Relaxed structures from a DFT study of interstitial H in amorphous In-Zn oxide (In:Zn = 1:1)

They can include metastable forms and reference structures, such as a clean host or a free molecule. Learned potentials proposed many of the starting structures, and made any amorphous part.

A periodic cell (HIn36O90Zn36, charge -1), relaxed in r2SCAN:
163
Lattice="12.7925 0 0 0 12.7925 0 0 0 12.7925" pbc="T T T"
Zn 9.082 9.675 0.091
O 2.942 3.999 0.323
O 8.472 5.918 0.451
In 12.548 0.953 0.613
O 1.798 1.417 0.629
Zn 4.806 3.369 0.644
In 6.582 6.795 0.63
O 11.291 6.404 0.697
In 0.065 8.065 0.745
O 11.894 3.09 0.846
O 7.357 8.852 0.789
O 8.608 2.649 0.861
In 5.732 12.58 0.936
O 3.729 12.076 0.976
O 10.554 0.65 1.195
O 1.292 6.47 1.199
O 7.713 0.012 1.333
O 1.351 10.246 1.263
Zn 12.421 4.989 1.487
In 3.334 9.906 1.877
O 9.457 10.126 1.924
Zn 9.65 6.175 2.024
Zn 7.37 1.873 2.213
In 10.317 2.658 2.203
Zn 2.322 3.544 2.168
In 2.476 0.251 2.336
O 5.855 3.136 2.369
O 0.439 12.663 2.429
O 12.181 8.72 2.532
In 9.504 12.143 2.488
O 5.925 6.765 2.572
In 7.553 9.417 2.831
O 5.361 10.018 2.752
O 0.769 4.454 2.908
O 10.23 4.614 2.992
Zn 2.116 6.375 2.996
O 3.082 8.115 3.019
In 0.201 10.564 3.008
O 8.915 7.578 3.124
Zn 10.416 8.803 3.07
O 5.765 0.259 3.215
O 2.902 2.019 3.283
O 3.482 4.842 3.323
O 8.861 1.337 3.395
In 5.585 5.008 3.506
O 2.959 11.444 3.695
O 11.236 11.704 3.792
In 4.854 1.984 3.993
O 11.566 2.144 3.959
Zn 12.443 0.461 4.121
In 4.856 8.17 4.097
O 8.338 11.244 4.061
Zn 4.896 11.373 4.143
Zn 0.086 3.549 4.431
O 6.847 8.641 4.648
Zn 7.211 12.682 4.571
Zn 10.169 4.895 4.883
O 0.798 9.77 4.892
Zn 9.841 1.769 4.975
O 10.314 9.168 4.998
O 5.664 3.594 5.08
O 1.643 6.322 5.104
Zn 8.815 7.748 5.143
O 4.886 6.328 5.23
In 3.15 4.854 5.418
In 10.04 11.194 5.457
O 0.941 0.119 5.616
O 4.146 0.845 5.607
O 1.657 3.341 5.681
O 3.69 9.399 5.668
In 2.259 11.16 5.73
Zn 2.358 1.519 5.773
O 9.147 3.38 5.8
O 5.98 11.351 5.783
O 9.899 6.416 5.925
Zn 11.99 9.143 5.927
O 11.853 4.301 5.969
In 1.901 8.168 6.037
O 7.297 1.038 6.123
O 10.354 0.468 6.315
Zn 0.252 5.737 6.431
In 7.115 9.696 6.479
In 7.132 3.163 6.555
H 8.266 8.256 6.689
O 12.592 7.578 6.933
O 11.656 10.89 6.949
Zn 12.259 0.151 7.031
In 5.434 0.137 7.128
O 8.661 11.04 7.076
In 5.439 6.308 7.248
In 10.581 3.258 7.406
O 3.85 4.706 7.383
O 7.114 5.025 7.506
O 1.755 9.886 7.472
Zn 0.933 3.16 7.575
O 3.176 7.411 7.598
In 8.62 0.295 7.664
O 5.862 8.468 7.715
O 3.754 11.697 7.709
O 2.397 1.808 7.811
In 10.692 6.899 7.791
In 3.887 9.46 7.896
O 5.765 2.228 7.984
O 12.17 2.055 8.084
O 0.995 5.03 8.288
O 8.882 2.353 8.446
O 9.882 8.655 8.374
Zn 0.265 10.494 8.445
Zn 10.23 10.553 8.361
O 10.255 4.967 8.496
In 3.923 2.949 8.563
O 0.595 12.434 8.654
O 6.804 12.639 8.852
In 2.9 5.928 9.027
In 2.626 0.065 9.066
In 8.307 4.844 9.24
O 5.122 6.245 9.376
O 9.7 12.328 9.405
In 6.178 8.015 9.85
O 11.7 10.323 9.768
Zn 12.77 5.479 9.87
O 4.296 9.275 9.941
In 12.633 0.99 10.033
O 4.267 1.161 10.023
In 6.3 1.655 10.035
O 11.47 6.82 10.044
Zn 9.004 8.516 10.014
Zn 9.525 1.545 10.091
O 3.521 4.14 10.223
O 8.111 6.714 10.212
O 7.458 9.61 10.289
O 6.901 3.7 10.431
O 1.706 1.662 10.592
Zn 11.858 8.616 10.595
In 7.706 11.646 10.564
Zn 5.288 4.944 10.816
O 2.375 6.704 10.909
O 2.564 11.778 10.992
O 7.94 1.02 11.145
O 11.102 1.814 11.087
Zn 10.908 11.534 11.066
O 9.687 4.385 11.23
Zn 4.18 10.79 11.159
Zn 2.04 3.37 11.386
O 0.394 4.46 11.424
Zn 3.542 8.065 11.456
In 9.996 6.426 11.723
O 10.072 8.526 11.702
Zn 11.421 3.601 11.798
O 5.538 7.604 11.83
O 0.493 9.008 11.793
O 12.559 12.317 11.81
O 5.939 11.412 11.894
In 3.217 0.786 12.002
O 9.262 11.449 12.025
Zn 1.104 10.832 12.127
In 7.895 4.027 12.353
Zn 2.06 5.659 12.468
Zn 5.903 9.515 12.56
O 5.069 1.575 12.707
O 5.911 4.825 12.678
O 3.897 9.481 12.706
Zn 8.976 0.682 12.764

A periodic cell (HIn36O90Zn36, charge -1), relaxed in HSE06:
163
Lattice="12.7925 0 0 0 12.7925 0 0 0 12.7925" pbc="T T T"
Zn 9.058 9.677 0.089
O 2.938 3.991 0.325
O 8.458 5.917 0.444
In 12.538 0.932 0.635
O 1.785 1.363 0.614
Zn 4.811 3.37 0.639
In 6.569 6.781 0.623
O 11.272 6.367 0.697
In 12.771 7.981 0.725
O 7.338 8.83 0.794
O 8.602 2.658 0.858
O 11.88 3.058 0.855
In 5.738 12.591 0.919
O 3.763 12.072 0.996
O 10.542 0.635 1.198
O 1.269 6.468 1.213
O 7.699 0.022 1.339
O 1.416 10.368 1.295
Zn 12.377 4.946 1.539
In 3.359 9.904 1.86
O 9.399 10.149 1.925
Zn 9.613 6.158 2.032
Zn 7.364 1.886 2.215
In 10.305 2.642 2.207
Zn 2.325 3.543 2.182
In 2.47 0.227 2.32
O 5.843 3.147 2.369
O 12.142 8.793 2.444
In 9.487 12.153 2.5
O 0.433 12.687 2.454
O 5.927 6.735 2.562
In 7.536 9.406 2.824
O 5.359 10.015 2.752
O 0.768 4.44 2.926
O 10.249 4.606 2.987
Zn 2.13 6.391 2.99
O 3.114 8.117 2.992
In 0.201 10.58 2.982
O 8.923 7.592 3.116
Zn 10.398 8.853 3.063
O 5.78 0.28 3.23
O 2.928 1.996 3.244
O 3.476 4.846 3.348
O 8.869 1.356 3.387
In 5.572 5.002 3.511
O 2.971 11.473 3.723
O 11.227 11.695 3.782
In 4.85 1.988 3.992
O 11.558 2.143 3.966
Zn 12.427 0.455 4.138
In 4.852 8.168 4.098
O 8.346 11.257 4.074
Zn 4.905 11.385 4.128
Zn 0.09 3.533 4.451
O 6.829 8.649 4.633
Zn 7.205 12.679 4.587
Zn 10.183 4.876 4.895
O 0.791 9.749 4.853
Zn 9.837 1.766 4.983
O 10.323 9.18 4.991
O 5.709 3.587 5.056
O 1.645 6.339 5.12
Zn 8.842 7.75 5.135
O 4.881 6.332 5.234
In 3.131 4.87 5.425
In 10.043 11.196 5.455
O 0.942 0.109 5.629
O 4.173 0.899 5.639
O 1.674 3.334 5.688
O 3.668 9.385 5.667
In 2.222 11.131 5.691
Zn 2.364 1.502 5.809
O 9.159 3.375 5.82
O 5.975 11.348 5.788
O 9.922 6.417 5.917
Zn 11.997 9.148 5.917
O 11.864 4.295 5.997
O 7.312 1.036 6.136
In 1.897 8.167 6.068
O 10.359 0.451 6.308
Zn 0.253 5.746 6.447
In 7.14 3.156 6.543
In 7.116 9.694 6.46
H 8.259 8.266 6.686
O 12.58 7.583 6.942
O 11.659 10.888 6.946
Zn 12.262 0.163 7.049
In 5.444 0.132 7.128
O 8.661 11.034 7.061
In 5.446 6.308 7.236
In 10.58 3.267 7.43
O 3.855 4.715 7.37
O 1.757 9.911 7.447
O 7.104 5.017 7.493
Zn 0.934 3.17 7.581
O 3.155 7.431 7.624
In 8.63 0.281 7.657
O 5.855 8.473 7.698
O 2.405 1.822 7.835
In 10.677 6.904 7.785
O 3.791 11.702 7.755
In 3.889 9.475 7.883
O 5.779 2.239 7.978
O 12.17 2.066 8.09
O 1.01 5.043 8.302
O 8.905 2.322 8.435
O 9.888 8.642 8.404
Zn 0.268 10.524 8.438
Zn 10.234 10.537 8.351
In 3.943 2.956 8.544
O 10.213 4.983 8.483
O 0.616 12.454 8.67
O 6.815 12.642 8.843
In 2.918 5.93 9.025
In 2.652 0.079 9.076
In 8.282 4.867 9.225
O 5.135 6.252 9.354
O 9.686 12.304 9.398
In 6.161 8.028 9.833
O 11.709 10.321 9.767
Zn 0.017 5.512 9.898
O 4.293 9.273 9.925
In 12.665 0.999 10.05
O 4.291 1.183 10.022
In 6.321 1.657 10.003
Zn 8.985 8.5 10.03
Zn 9.53 1.515 10.083
O 11.474 6.815 10.064
O 3.543 4.144 10.195
O 8.094 6.707 10.21
O 7.443 9.609 10.277
O 6.927 3.697 10.418
O 1.73 1.662 10.595
Zn 11.843 8.623 10.607
In 7.698 11.642 10.552
Zn 5.308 4.944 10.796
O 2.38 6.685 10.911
O 2.577 11.792 10.996
O 7.934 1.012 11.133
O 11.116 1.816 11.054
Zn 10.902 11.537 11.055
O 9.7 4.391 11.247
Zn 4.178 10.78 11.158
Zn 2.067 3.377 11.366
O 0.41 4.455 11.431
Zn 3.555 8.052 11.441
In 9.985 6.415 11.719
O 10.055 8.504 11.719
Zn 11.431 3.587 11.804
O 5.547 7.589 11.814
O 12.546 12.326 11.816
O 0.444 9.018 11.855
O 5.945 11.405 11.892
In 3.222 0.781 12.006
O 9.246 11.439 12.006
Zn 1.094 10.842 12.164
In 7.907 4.029 12.344
Zn 2.025 5.646 12.481
Zn 5.909 9.505 12.543
O 5.049 1.567 12.719
O 5.927 4.813 12.657
O 3.905 9.468 12.697
Zn 8.956 0.671 12.767

A periodic cell (HIn36O90Zn36, charge -1), relaxed in r2SCAN:
163
Lattice="12.7925 0 0 0 12.7925 0 0 0 12.7925" pbc="T T T"
Zn 9.13 9.648 0.053
O 2.996 3.992 0.293
O 11.72 6.303 0.4
O 8.605 5.816 0.467
In 6.715 6.739 0.524
In 12.529 0.877 0.598
Zn 4.871 3.286 0.569
O 1.741 1.489 0.682
O 7.401 8.792 0.729
O 11.825 3.022 0.827
In 0.298 7.967 0.779
O 8.554 2.617 0.909
O 3.62 12.153 0.928
In 5.71 12.395 0.996
O 10.524 0.622 1.218
O 1.965 6.876 1.303
O 7.708 12.745 1.334
O 1.388 10.08 1.36
Zn 12.201 4.885 1.573
O 9.427 10.104 1.921
In 3.403 9.946 1.96
Zn 7.289 1.768 2.197
In 10.26 2.578 2.204
Zn 2.324 3.616 2.165
Zn 9.268 6.035 2.236
O 5.779 3.051 2.344
O 5.526 10.569 2.269
In 2.431 0.298 2.35
O 12.093 8.665 2.421
O 6.258 6.483 2.543
In 9.485 12.119 2.491
O 0.426 12.593 2.451
O 0.729 4.463 2.811
In 7.498 9.541 2.761
O 10.321 4.618 2.93
Zn 10.355 8.744 3.048
In 0.094 10.511 2.959
Zn 2.504 6.674 3.137
O 8.845 7.558 3.225
O 5.827 0.364 3.266
O 2.861 2.066 3.292
O 3.499 4.913 3.341
O 8.818 1.303 3.426
O 3.626 8.348 3.372
In 5.6 4.836 3.482
O 3.025 11.486 3.696
O 11.195 11.676 3.811
O 11.549 2.135 3.945
In 4.778 1.962 4.047
Zn 4.975 11.446 4.046
Zn 12.399 0.438 4.105
In 5.652 7.922 4.063
O 8.31 11.252 4.085
Zn 0.14 3.529 4.347
Zn 7.264 12.757 4.58
H 3.539 9.123 4.742
Zn 10.229 4.914 4.845
O 0.737 9.796 4.859
Zn 9.835 1.746 4.977
O 10.248 9.147 5.002
O 5.678 3.522 5.112
O 1.72 6.452 5.092
O 4.997 6.271 5.244
Zn 8.912 7.666 5.232
In 3.209 4.96 5.473
In 9.982 11.186 5.473
O 0.868 0.182 5.637
O 1.723 3.409 5.599
O 4.064 0.82 5.651
O 9.138 3.399 5.725
O 3.466 9.501 5.686
In 2.149 11.257 5.684
Zn 2.311 1.564 5.836
O 11.896 4.321 5.848
O 5.912 11.351 5.753
O 7.103 7.875 5.862
Zn 11.934 9.22 5.917
O 9.962 6.347 6.031
O 7.286 1.025 6.176
In 1.735 8.225 6.22
O 10.301 0.452 6.334
Zn 0.228 5.796 6.315
In 7.14 3.146 6.598
In 6.973 9.789 6.677
O 12.522 7.624 6.886
O 11.56 10.889 6.992
Zn 12.194 0.186 7.075
O 8.591 10.988 7.07
In 5.384 0.149 7.162
In 5.816 6.458 7.188
In 10.572 3.32 7.287
Zn 0.974 3.324 7.449
O 3.903 4.781 7.416
O 1.618 10.073 7.483
O 7.295 4.986 7.56
In 8.578 0.265 7.692
O 2.982 7.604 7.762
O 3.687 11.762 7.773
O 2.332 1.895 7.859
O 12.197 2.184 7.892
In 10.707 6.95 7.886
O 5.643 8.766 7.888
O 5.77 2.218 8.007
In 3.677 9.613 8.041
O 1.011 5.147 8.153
O 9.557 8.587 8.261
O 8.955 2.39 8.445
Zn 10.139 10.439 8.414
Zn 0.167 10.667 8.535
In 3.939 2.983 8.56
O 10.506 4.925 8.566
O 0.448 12.616 8.773
O 6.763 12.599 8.863
In 2.943 5.974 9.022
In 2.534 0.114 9.145
In 8.47 4.705 9.298
O 5.243 6.331 9.265
O 9.619 12.235 9.37
Zn 12.473 5.236 9.606
O 11.621 10.251 9.802
In 12.725 1.61 9.868
O 4.243 1.167 9.998
O 11.556 6.862 9.991
In 5.835 8.214 9.97
Zn 9.519 1.446 10.06
In 6.245 1.609 10.125
Zn 8.909 8.361 10.057
O 3.975 9.331 10.082
O 3.583 4.196 10.215
O 7.414 9.546 10.201
O 6.913 3.652 10.415
O 8.36 6.503 10.374
In 7.688 11.572 10.57
O 1.808 1.673 10.67
O 0.126 3.76 10.735
Zn 5.392 5.019 10.731
Zn 11.947 8.61 10.719
O 2.432 6.593 10.98
O 2.534 11.796 11.034
O 7.947 0.983 11.134
O 11.091 1.478 11.112
Zn 10.976 11.653 11.05
O 9.703 4.238 11.216
Zn 2.032 3.517 11.338
Zn 4.158 10.862 11.299
Zn 2.789 8.405 11.445
In 10.131 6.341 11.727
O 10.123 8.471 11.69
O 0.79 8.918 11.744
Zn 11.3 3.364 11.812
O 5.5 7.534 11.893
O 5.947 11.304 11.915
O 9.272 11.414 11.987
In 3.198 0.821 12.065
O 12.528 12.062 12.103
In 7.904 3.947 12.328
Zn 1.171 10.824 12.258
O 5.146 1.494 12.649
O 5.949 4.792 12.639
Zn 2.699 5.843 12.696
Zn 5.774 9.404 12.718
Zn 8.957 0.579 12.752
O 3.799 9.459 12.768

A periodic cell (HIn36O90Zn36, charge -1), relaxed in HSE06:
163
Lattice="12.7925 0 0 0 12.7925 0 0 0 12.7925" pbc="T T T"
Zn 9.101 9.638 0.064
O 2.995 3.999 0.294
O 11.717 6.275 0.398
O 8.601 5.822 0.452
In 6.713 6.733 0.529
In 12.499 0.848 0.602
Zn 4.879 3.3 0.583
O 1.702 1.447 0.673
O 11.803 2.986 0.823
In 0.281 7.936 0.776
O 7.371 8.775 0.755
O 8.54 2.623 0.902
O 3.59 12.111 0.944
In 5.68 12.389 1.006
O 10.494 0.606 1.22
O 1.938 6.862 1.318
O 7.673 12.75 1.348
O 1.407 10.052 1.381
Zn 12.183 4.842 1.579
In 3.419 9.948 1.944
O 9.346 10.12 1.934
Zn 7.271 1.781 2.194
In 10.243 2.559 2.196
Zn 2.329 3.632 2.175
Zn 9.297 6.006 2.209
In 2.413 0.293 2.338
O 12.003 8.722 2.312
O 5.508 10.605 2.288
O 5.781 3.083 2.363
O 6.212 6.473 2.526
In 9.45 12.125 2.5
O 0.418 12.571 2.453
O 0.721 4.442 2.813
In 7.44 9.569 2.775
O 10.322 4.585 2.932
In 0.055 10.5 2.908
Zn 10.297 8.761 3.041
Zn 2.535 6.702 3.141
O 2.89 2.056 3.243
O 8.867 7.491 3.236
O 5.819 0.392 3.285
O 8.814 1.319 3.42
O 3.502 4.926 3.374
O 3.651 8.36 3.36
In 5.596 4.844 3.499
O 3.003 11.504 3.701
O 11.171 11.663 3.793
O 11.544 2.122 3.933
In 4.771 1.984 4.05
Zn 12.376 0.42 4.092
In 5.668 7.918 4.054
O 8.306 11.279 4.103
Zn 4.945 11.483 4.056
Zn 0.148 3.506 4.351
Zn 7.248 12.773 4.587
H 3.526 9.12 4.739
O 0.682 9.749 4.801
Zn 10.244 4.898 4.856
Zn 9.839 1.739 4.972
O 10.221 9.152 4.996
O 5.718 3.521 5.101
O 1.733 6.469 5.12
Zn 8.915 7.635 5.225
O 5.022 6.278 5.254
In 3.201 4.974 5.483
In 9.978 11.184 5.468
O 0.862 0.177 5.625
O 1.75 3.389 5.59
In 2.036 11.202 5.586
O 4.092 0.859 5.67
O 9.163 3.385 5.747
O 3.409 9.5 5.67
O 5.899 11.364 5.755
Zn 2.322 1.536 5.884
O 11.914 4.309 5.854
O 7.131 7.857 5.937
Zn 11.905 9.199 5.903
O 9.996 6.344 6.04
O 7.31 1.025 6.193
O 10.31 0.441 6.328
Zn 0.219 5.806 6.315
In 1.724 8.224 6.262
In 7.158 3.133 6.583
In 6.962 9.802 6.643
O 12.515 7.63 6.895
O 11.561 10.883 6.978
Zn 12.205 0.2 7.078
O 8.588 10.977 7.056
In 5.396 0.151 7.162
In 5.899 6.447 7.163
In 10.586 3.316 7.299
Zn 0.992 3.344 7.431
O 3.89 4.785 7.408
O 1.623 10.133 7.437
O 7.327 4.951 7.561
In 8.598 0.249 7.685
O 2.931 7.669 7.83
O 2.351 1.919 7.888
O 12.216 2.197 7.886
In 10.701 6.946 7.903
O 5.62 8.857 7.878
O 3.773 11.796 7.908
O 5.775 2.232 7.986
In 3.668 9.671 8.034
O 1.029 5.162 8.146
O 9.581 8.581 8.3
Zn 10.153 10.431 8.407
O 8.992 2.361 8.456
Zn 0.173 10.712 8.521
In 3.961 3.003 8.562
O 10.518 4.92 8.56
O 0.489 12.647 8.771
O 6.787 12.613 8.852
In 2.968 5.993 9.007
In 2.577 0.151 9.182
O 5.282 6.362 9.202
In 8.502 4.684 9.299
O 9.607 12.211 9.365
Zn 12.504 5.248 9.605
In 12.768 1.639 9.848
O 11.646 10.257 9.796
In 5.79 8.254 9.927
O 4.287 1.24 10.04
In 6.297 1.631 10.046
O 11.564 6.856 9.995
Zn 9.544 1.395 10.07
Zn 8.879 8.347 10.073
O 3.945 9.348 10.077
O 3.618 4.233 10.192
O 7.39 9.54 10.233
O 6.943 3.661 10.405
O 8.412 6.471 10.356
In 7.666 11.569 10.565
O 1.835 1.684 10.674
O 0.151 3.763 10.724
Zn 5.43 5.066 10.713
Zn 11.932 8.614 10.718
O 2.462 6.584 10.975
O 7.939 0.977 11.121
O 11.144 1.464 11.08
Zn 10.967 11.618 11.068
O 2.534 11.823 11.061
O 9.724 4.232 11.229
Zn 2.071 3.533 11.313
Zn 4.138 10.855 11.322
Zn 2.761 8.412 11.422
In 10.141 6.336 11.719
O 10.112 8.462 11.702
Zn 11.324 3.343 11.796
O 5.558 7.498 11.834
O 0.776 8.901 11.763
O 5.936 11.304 11.922
O 9.241 11.403 11.978
In 3.19 0.825 12.096
O 12.488 12.003 12.17
In 7.923 3.958 12.32
Zn 1.167 10.813 12.29
O 5.971 4.784 12.625
Zn 2.698 5.855 12.706
Zn 5.794 9.382 12.661
Zn 8.91 0.56 12.762
O 5.079 1.47 12.77
O 3.821 9.416 12.768
